Relaxed structures: Fm-3m ThN(110) on Fddd BaAu2P4(001)

3 cells of ThN(110) on 2 of BaAu2P4(001), with [1-1-2] along [100]; the film is strained by +3.1% and −0.5% in the plane and −1.0% along its normal. The learned potential PET-MAD placed the film on the substrate, for up to three pairs of terminations. DFT then relaxed up to 6 Å on each side of the interface, with the rest of the substrate held and the rest of the film rigid, and the same atoms of each slab alone.

The interface (20 Au, 10 Ba, 21 N, 40 P and 21 Th atoms), relaxed in r2SCAN+rVV10:
112
Lattice="-3.8524 5.2573 0 -7.1747 -5.2573 0 0 0 51.84" pbc="T T F"
Au -11.014 -0.011 6.611
Au -5.5 -0.011 6.611
P -7.302 -2.954 6.815
P -5.344 -2.332 6.793
P -5.641 2.303 6.815
P -3.683 2.925 6.793
Ba -8.258 -0.003 8.405
Ba -2.744 -0.003 8.405
P -6.936 -3.549 10.158
P -5.746 -1.706 10.159
P -5.275 1.708 10.158
P -4.085 3.551 10.159
Au -9.098 -2.628 10.308
Au -7.436 2.629 10.308
Au -8.27 0 12.014
Au -2.757 0 12.014
P -6.584 -4.333 12.195
P -6.104 -0.924 12.195
P -4.923 0.924 12.195
P -4.443 4.333 12.195
Ba -3.587 -2.629 13.906
Ba -1.926 2.629 13.906
P -6.573 -0.285 15.618
P -1.059 -0.285 15.618
P -9.968 0.285 15.618
P -4.454 0.285 15.618
Au -6.344 -2.629 15.798
Au -4.683 2.629 15.798
Au -3.587 -2.629 17.48
Au -1.926 2.629 17.48
P -9.329 -0.285 17.66
P -3.816 -0.285 17.66
P -7.211 0.285 17.66
P -1.698 0.285 17.66
Ba -6.344 -2.629 19.372
Ba -4.683 2.629 19.372
P -8.861 -0.924 21.083
P -3.348 -0.924 21.083
P -7.679 0.924 21.083
P -2.166 0.924 21.083
Au -5.514 0 21.264
Au 0 0 21.264
Au -6.344 -2.629 22.945
Au -4.683 2.629 22.945
P -8.51 -1.705 23.126
P -2.996 -1.705 23.126
P -8.031 1.704 23.126
P -2.517 1.704 23.126
Ba -5.514 0 24.837
Ba 0 0 24.837
P -4.647 -2.914 26.549
P -8.042 -2.344 26.549
P -2.985 2.344 26.549
P -6.381 2.914 26.549
Au -8.27 0 26.729
Au -2.757 0 26.729
Au -11.013 -0.003 28.419
Au -5.519 -0.009 28.449
P -7.394 -2.908 28.598
P -5.263 -2.366 28.609
P -5.77 2.352 28.596
P -3.638 2.903 28.589
Ba -2.676 0.165 30.356
Ba -8.335 -0.122 30.458
P -5.258 1.748 31.711
P -5.666 -1.45 31.989
Au -3.505 -2.465 32.17
P -6.666 -3.461 32.302
P -3.943 3.342 32.361
Au -8.931 -2.792 32.756
Th -5.03 1.595 34.546
Th -3.934 5.162 34.539
Th -6.089 -1.913 34.748
N -8.203 -1.144 35.12
N -2.195 0.562 35.054
N -7.098 2.306 35.109
N -4.345 3.331 36.3
N -6.6 -3.743 36.398
N -5.442 -0.163 36.434
Th -2.992 -1.086 36.504
Th -7.97 0.682 36.538
Th -1.934 2.433 36.477
N -8.538 -1.099 38.309
N -2.453 0.693 38.292
Th -4.918 1.543 38.332
N -7.404 2.435 38.327
Th -3.82 5.056 38.324
Th -6.02 -1.957 38.365
N -6.595 -3.704 40.129
Th -3.007 -1.075 40.129
N -5.487 -0.199 40.129
Th -7.967 0.677 40.129
Th -1.9 2.43 40.129
N -4.38 3.306 40.129
Th -6.031 -1.958 41.858
N -8.542 -1.072 41.878
N -2.475 0.68 41.878
Th -4.923 1.546 41.858
N -7.435 2.432 41.878
Th -3.816 5.051 41.858
Th -3.005 -1.073 43.7
Th -7.964 0.679 43.7
Th -1.897 2.431 43.7
N -6.568 -3.694 43.813
N -5.46 -0.189 43.813
N -4.353 3.316 43.813
N -8.192 -1.187 45.128
N -2.125 0.566 45.128
N -7.085 2.318 45.128
Th -6.133 -1.881 45.392
Th -5.026 1.623 45.392
Th -3.918 5.128 45.392

The slab of Fddd BaAu2P4(001) alone (20 Au, 10 Ba and 40 P atoms), relaxed in r2SCAN+rVV10:
70
Lattice="-3.8524 5.2573 0 -7.1747 -5.2573 0 0 0 40.32" pbc="T T F"
Au -11.014 -0.011 7.367
Au -5.5 -0.011 7.367
P -5.344 -2.332 7.549
P -3.683 2.925 7.549
P -7.302 -2.954 7.571
P -5.641 2.303 7.571
Ba -8.258 -0.003 9.161
Ba -2.744 -0.003 9.161
P -6.936 -3.549 10.914
P -5.746 -1.706 10.914
P -5.275 1.708 10.914
P -4.085 3.551 10.914
Au -9.098 -2.628 11.064
Au -7.436 2.629 11.064
Au -8.27 0 12.77
Au -2.757 0 12.77
P -6.584 -4.333 12.951
P -6.104 -0.924 12.951
P -4.923 0.924 12.951
P -4.443 4.333 12.951
Ba -3.587 -2.629 14.662
Ba -1.926 2.629 14.662
P -6.573 -0.285 16.373
P -1.059 -0.285 16.373
P -9.968 0.285 16.373
P -4.454 0.285 16.373
Au -6.344 -2.629 16.554
Au -4.683 2.629 16.554
Au -3.587 -2.629 18.236
Au -1.926 2.629 18.236
P -9.329 -0.285 18.416
P -3.816 -0.285 18.416
P -7.211 0.285 18.416
P -1.698 0.285 18.416
Ba -6.344 -2.629 20.128
Ba -4.683 2.629 20.128
P -8.861 -0.924 21.839
P -3.348 -0.924 21.839
P -7.679 0.924 21.839
P -2.166 0.924 21.839
Au -5.514 0 22.02
Au 0 0 22.02
Au -6.344 -2.629 23.701
Au -4.683 2.629 23.701
P -8.51 -1.705 23.882
P -2.996 -1.705 23.882
P -8.031 1.704 23.882
P -2.517 1.704 23.882
Ba -5.514 0 25.593
Ba 0 0 25.593
P -4.647 -2.914 27.304
P -8.042 -2.344 27.304
P -2.985 2.344 27.304
P -6.381 2.914 27.304
Au -8.27 0 27.485
Au -2.757 0 27.485
Au -7.195 -5.218 29.172
Au -5.534 0.039 29.172
P -5.316 -2.3 29.349
P -3.656 2.957 29.349
P -7.434 -2.886 29.361
P -5.774 2.371 29.361
Ba -8.313 -0.129 31.112
Ba -2.8 -0.129 31.112
P -5.441 -2.138 32.241
P -3.78 3.119 32.243
Au -8.741 -2.885 32.735
Au -7.08 2.372 32.734
P -6.555 -3.655 33.103
P -4.894 1.602 33.103

The strained slab of Fm-3m ThN(110) alone (21 N and 21 Th atoms), relaxed in r2SCAN+rVV10:
42
Lattice="-3.8524 5.2573 0 -7.1747 -5.2573 0 0 0 24" pbc="T T F"
Th -6.144 -1.886 6.579
Th -5.035 1.619 6.579
Th -3.929 5.124 6.579
N -8.186 -1.194 6.91
N -2.119 0.559 6.91
N -7.078 2.31 6.911
N -6.587 -3.68 8.22
N -5.48 -0.176 8.22
N -4.372 3.33 8.22
Th -3.021 -1.072 8.395
Th -7.981 0.681 8.394
Th -1.914 2.433 8.395
Th -6.029 -1.952 10.216
N -8.527 -1.068 10.181
N -2.46 0.684 10.181
Th -4.921 1.552 10.216
N -7.42 2.437 10.181
Th -3.814 5.058 10.216
N -6.587 -3.701 12.008
Th -2.999 -1.073 12.008
N -5.479 -0.196 12.008
Th -7.959 0.68 12.008
Th -1.892 2.432 12.008
N -4.372 3.308 12.008
Th -6.022 -1.956 13.737
Th -4.915 1.549 13.737
Th -3.808 5.054 13.737
N -8.534 -1.07 13.757
N -2.466 0.683 13.757
N -7.426 2.435 13.757
Th -2.996 -1.071 15.579
Th -7.956 0.681 15.579
Th -1.889 2.434 15.579
N -6.559 -3.692 15.693
N -5.452 -0.187 15.693
N -4.345 3.318 15.693
N -8.184 -1.184 17.008
N -2.117 0.568 17.008
N -7.077 2.321 17.008
Th -6.125 -1.879 17.272
Th -5.017 1.626 17.272
Th -3.91 5.131 17.272
